Relaxed point defects in Ta3AlC (Cmcm)

Each is one defect in a periodic cell, named by the atoms that it adds and removes. Nearby atoms may have rearranged, and its site needn't be the most stable one. Unless it was free, the lattice is the bulk crystal's, which may come from another functional.

One interstitial H atom (Al4C4HTa12), relaxed in r2SCAN with the lattice free:
21
Lattice="-1.589 -5.4899 0 -4.7731 5.4916 0 11.1322 5.4874 -8.4816" pbc="T T T"
Ta 6.351 3.999 -8.136
Ta 9.536 4.016 -8.094
Ta 6.392 0.496 -6.362
Al 4.756 2.64 -6.362
H 6.351 4.859 -6.362
Ta 4.73 5.989 -6.362
Al 3.183 8.168 -6.362
Ta -0.011 4.001 -4.588
Ta 3.174 4.017 -4.63
C 3.182 -0.008 -4.242
C 1.584 5.481 -4.241
Ta 1.592 1.451 -3.86
Ta 0.005 6.948 -3.85
Al 1.593 -2.693 -2.132
Ta 0.001 -0.506 -2.121
Al 0.001 2.798 -2.11
Ta -1.591 4.984 -2.121
Ta -4.765 1.459 -0.392
Ta -1.589 1.452 -0.382
C -3.186 -0.008 -0.001
C -4.772 5.484 0

One interstitial N atom (Al14C14NTa42), relaxed in r2SCAN with the lattice free:
71
Lattice="0 0 8.5879 11.0337 5.4823 0 22.0673 21.9291 0" pbc="T T T"
C 11.031 5.492 0.002
C 17.344 16.456 0.002
Ta 14.187 9.536 0.159
Ta 15.772 14.986 0.339
Ta 23.636 20.468 0.339
Ta 6.316 4.005 0.367
Ta 11.025 9.487 0.367
Ta 18.912 14.992 0.377
Ta 31.53 25.956 0.377
Al 4.667 2.717 2.143
Ta 7.872 5.974 2.143
Ta 11.041 5.974 2.143
Al 9.447 8.163 2.143
Al 12.674 8.199 2.143
N 14.187 9.825 2.143
Ta 12.651 11.355 2.143
Ta 15.723 11.355 2.143
Al 14.187 13.637 2.143
Al 17.317 13.643 2.143
Ta 17.334 16.939 2.143
Ta 20.503 16.938 2.143
Al 22.091 19.125 2.143
Ta 25.221 22.314 2.143
Al 29.961 24.61 2.143
Ta 6.316 4.005 3.918
Ta 11.025 9.487 3.918
Ta 15.772 14.986 3.947
Ta 18.912 14.992 3.909
Ta 23.636 20.468 3.947
Ta 31.53 25.956 3.909
Ta 14.187 9.536 4.126
C 7.886 5.48 4.286
C 11.031 5.492 4.283
C 12.595 10.991 4.304
C 15.78 10.991 4.304
C 20.489 16.444 4.286
C 17.344 16.456 4.283
C 25.221 21.923 4.298
Ta 1.588 1.474 4.602
Ta 17.345 12.421 4.63
Ta 22.063 17.903 4.63
Ta 26.787 23.403 4.602
Ta 9.459 6.959 4.654
Ta 14.187 12.466 4.709
Ta 18.916 17.924 4.654
Al 3.154 2.712 6.437
Ta 7.885 5.006 6.437
Al 11.048 8.276 6.437
Ta 12.589 10.516 6.437
Ta 15.786 10.516 6.437
Al 15.819 13.777 6.437
Al 18.898 13.774 6.437
Ta 17.345 16.016 6.437
Ta 20.49 15.97 6.437
Al 20.51 19.257 6.437
Al 23.589 19.26 6.437
Ta 25.221 21.417 6.437
Ta 22.063 21.498 6.437
Al 28.361 24.723 6.437
Ta 9.459 6.959 8.219
Ta 17.345 12.421 8.243
Ta 14.187 12.466 8.164
Ta 18.916 17.924 8.219
Ta 22.063 17.903 8.243
Ta 1.588 1.474 8.271
Ta 26.787 23.403 8.271
C 7.886 5.48 8.587
C 12.595 10.991 8.569
C 15.78 10.991 8.569
C 20.489 16.444 8.587
C 25.221 21.923 8.575

One interstitial S atom (Al14C14STa42), relaxed in r2SCAN with the lattice free:
71
Lattice="0 0 8.6471 11.0372 5.5057 0 22.0743 22.0227 0" pbc="T T T"
C 7.885 5.521 0
C 20.499 16.533 0
Ta 15.792 15.016 0.346
Ta 18.956 15.057 0.346
Ta 23.629 20.522 0.346
Ta 31.502 26.069 0.346
Ta 6.298 4.057 0.355
Ta 11.049 9.563 0.355
Al 4.744 2.623 2.157
Ta 11.022 5.901 2.157
Ta 7.902 6.001 2.157
Al 12.602 8.129 2.157
Al 9.493 8.198 2.157
S 14.192 9.989 2.157
Ta 12.547 11.629 2.157
Ta 15.837 11.629 2.157
Al 14.192 13.754 2.157
Al 17.423 13.771 2.157
Ta 17.362 16.912 2.157
Ta 20.482 17.013 2.157
Al 21.998 19.277 2.157
Ta 25.229 22.355 2.157
Al 29.928 24.715 2.157
Ta 6.298 4.057 3.96
Ta 11.049 9.563 3.96
Ta 15.792 15.016 3.968
Ta 18.956 15.057 3.969
Ta 23.629 20.522 3.968
Ta 31.502 26.069 3.969
C 7.885 5.521 4.315
Ta 14.192 9.523 4.345
C 12.597 11.066 4.327
C 15.787 11.066 4.327
C 17.361 16.501 4.323
C 20.499 16.533 4.315
C 22.06 22.007 4.323
C 25.229 21.973 4.327
Ta 1.578 1.425 4.604
Ta 26.806 23.447 4.604
Ta 9.477 6.986 4.688
Ta 17.368 12.491 4.664
Ta 18.907 17.997 4.688
Ta 22.053 17.996 4.664
Ta 14.192 12.525 4.755
Al 3.155 2.579 6.481
Ta 7.876 5.041 6.481
Al 11.084 8.326 6.481
Ta 12.583 10.628 6.481
Ta 15.801 10.628 6.481
Al 15.834 13.824 6.481
Al 18.931 13.831 6.481
Ta 17.362 16.062 6.481
Ta 20.507 16.052 6.481
Al 20.49 19.336 6.481
Al 23.587 19.329 6.481
Ta 25.229 21.483 6.481
Ta 22.059 21.568 6.481
Al 28.337 24.843 6.481
Ta 14.192 12.525 8.207
Ta 9.477 6.986 8.274
Ta 17.368 12.491 8.298
Ta 18.907 17.997 8.274
Ta 22.053 17.996 8.298
Ta 1.578 1.425 8.358
Ta 26.806 23.447 8.358
Ta 14.192 9.523 8.617
C 12.597 11.066 8.635
C 15.787 11.066 8.635
C 17.361 16.501 8.639
C 22.06 22.007 8.639
C 25.229 21.973 8.635
